Relaxed crystal structures

Ag2PtO3 (C2/m), relaxed in r2SCAN:
{"group": "C2/m", "cell": {"a": 5.509, "b": 9.606, "c": 6.635, "beta": 108.05}, "sites": [["Ag", "2a", 0, 0, 0], ["Ag", "2d", 0, 0.5, 0.5], ["Ag", "4h", 0, 0.1891, 0.5], ["Pt", "4g", 0, 0.3335, 0], ["O", "4i", 0.4373, 0, 0.1711], ["O", "8j", 0.8786, 0.186, 0.17]]}

Ag2PtO3 (Cm), relaxed in r2SCAN:
{"group": "Cm", "cell": {"a": 5.497, "b": 9.514, "c": 6.567, "beta": 107.68}, "sites": [["Ag", "2a", 0, 0, 0], ["Ag", "2a", 0.4807, 0, 0.3338], ["Ag", "4b", 0.057, 0.3139, 0.006], ["Pt", "4b", 0.0496, 0.1666, 0.5207], ["O", "2a", 0.0874, 0, 0.3424], ["O", "2a", 0.9395, 0, 0.6709], ["O", "4b", 0.1843, 0.3022, 0.3447], ["O", "4b", 0.4366, 0.1702, 0.6759]]}

Ag2PtO3 (Cm), relaxed in r2SCANh:
{"group": "Cm", "cell": {"a": 5.483, "b": 9.48, "c": 6.545, "beta": 107.58}, "sites": [["Ag", "2a", 0, 0, 0], ["Ag", "2a", 0.4784, 0, 0.3448], ["Ag", "4b", 0.0483, 0.3173, 0.0051], ["Pt", "4b", 0.0427, 0.1666, 0.5186], ["O", "2a", 0.0796, 0, 0.3408], ["O", "2a", 0.9358, 0, 0.6704], ["O", "4b", 0.1788, 0.3016, 0.3432], ["O", "4b", 0.4284, 0.1707, 0.674]]}

Ag2PdO3 (Cm), relaxed in r2SCAN:
{"group": "Cm", "cell": {"a": 5.449, "b": 9.442, "c": 6.531, "beta": 107.17}, "sites": [["Ag", "2a", 0, 0, 0], ["Ag", "2a", 0.4799, 0, 0.3501], ["Ag", "4b", 0.0476, 0.3162, 0.0045], ["Pd", "4b", 0.0407, 0.1666, 0.5183], ["O", "2a", 0.0762, 0, 0.337], ["O", "2a", 0.9331, 0, 0.6724], ["O", "4b", 0.1772, 0.301, 0.3393], ["O", "4b", 0.4266, 0.1708, 0.676]]}

Ag2NiO3 (Cm), relaxed in r2SCAN:
{"group": "Cm", "cell": {"a": 5.195, "b": 9, "c": 6.368, "beta": 105.55}, "sites": [["Ag", "2a", 0, 0, 0], ["Ag", "2a", 0.4703, 0, 0.3711], ["Ag", "4b", 0.0217, 0.3232, 0.0014], ["Ni", "4b", 0.0183, 0.1666, 0.5127], ["O", "2a", 0.0451, 0, 0.339], ["O", "2a", 0.9263, 0, 0.6668], ["O", "4b", 0.1693, 0.2931, 0.3406], ["O", "4b", 0.3907, 0.1781, 0.6674]]}

Ag2PdO3 (R3c), relaxed in r2SCAN:
{"group": "R3c", "cell": {"a": 5.448, "c": 37.42}, "sites": [["Ag", "6a", 0, 0, 0.029], ["Ag", "18b", 0.3594, 0.0003, 0.0876], ["Pd", "6a", 0, 0, 0.3353], ["Pd", "6a", 0, 0, 0.6683], ["O", "18b", 0.3998, 0, 0.0318], ["O", "18b", 0.6596, -0.0009, 0.9757]]}

Ag2HfO3 (R3c), relaxed in r2SCAN:
{"group": "R3c", "cell": {"a": 5.697, "c": 38.306}, "sites": [["Ag", "6a", 0, 0, 0.03], ["Ag", "18b", 0.3646, 0.0043, 0.0851], ["Hf", "6a", 0, 0, 0.3328], ["Hf", "6a", 0, 0, 0.6658], ["O", "18b", 0.406, -0.0005, 0.0309], ["O", "18b", 0.6118, 0.0002, 0.9714]]}

BaPd2O3 (Cmmm), relaxed in r2SCAN:
{"group": "Cmmm", "cell": {"a": 4.067, "b": 12.43, "c": 3.832}, "sites": [["Ba", "2c", 0.5, 0, 0.5], ["Pd", "4i", 0, 0.1622, 0], ["O", "2a", 0, 0, 0], ["O", "4i", 0, 0.3246, 0]]}

BaPd2O3 (I41/amd), relaxed in r2SCAN:
{"group": "I4_1/amd", "origin": 2, "cell": {"a": 5.93, "c": 10.766}, "sites": [["Ba", "4b", 0, 0.25, 0.375], ["Pd", "8c", 0, 0, 0], ["O", "4a", 0, 0.75, 0.125], ["O", "8e", 0, 0.25, 0.1288]]}

Ag2PdO3 (R32), relaxed in r2SCAN:
{"group": "R32", "cell": {"a": 5.45, "c": 37.422}, "sites": [["Ag", "6c", 0, 0, 0.7724], ["Ag", "9e", 0.3195, 0, 0.5], ["Ag", "9d", 0.668, 0, 0], ["Pd", "6c", 0, 0, 0.0812], ["Pd", "6c", 0, 0, 0.4145], ["O", "18f", 0.4002, -0.0001, 0.7779], ["O", "18f", 0.6586, 0.0003, 0.7216]]}

Ag2PdO3 (Imma), relaxed in r2SCAN:
{"group": "Imma", "cell": {"a": 6.152, "b": 5.991, "c": 10.988}, "sites": [["Pd", "4a", 0, 0, 0], ["Ag", "4c", 0.25, 0.25, 0.25], ["Ag", "4d", 0.25, 0.25, 0.75], ["O", "4e", 0, 0.25, 0.879], ["O", "4e", 0, 0.25, 0.1218], ["O", "4e", 0, 0.25, 0.6366]]}

Ag2PdO3 (P63cm), relaxed in r2SCAN:
{"group": "P6_3cm", "cell": {"a": 5.457, "c": 12.499}, "sites": [["Ag", "2a", 0, 0, 0.083], ["Ag", "6c", 0.3729, 0, 0.2538], ["Pd", "4b", "1/3", "2/3", -0.0034], ["O", "6c", 0.3972, 0, 0.086], ["O", "6c", 0.6585, 0, 0.918]]}

Ag2PdO3 (C2/m), relaxed in r2SCAN:
{"group": "C2/m", "cell": {"a": 15.076, "b": 3.067, "c": 6.778, "beta": 91.77}, "sites": [["Ag", "4i", 0.0167, 0, 0.2752], ["Ag", "4i", 0.3286, 0, 0.5775], ["Pd", "4i", 0.3309, 0, 0.0845], ["O", "4i", 0.0989, 0, 0.0147], ["O", "4i", 0.2505, 0, 0.8324], ["O", "4i", 0.4043, 0, 0.3301]]}
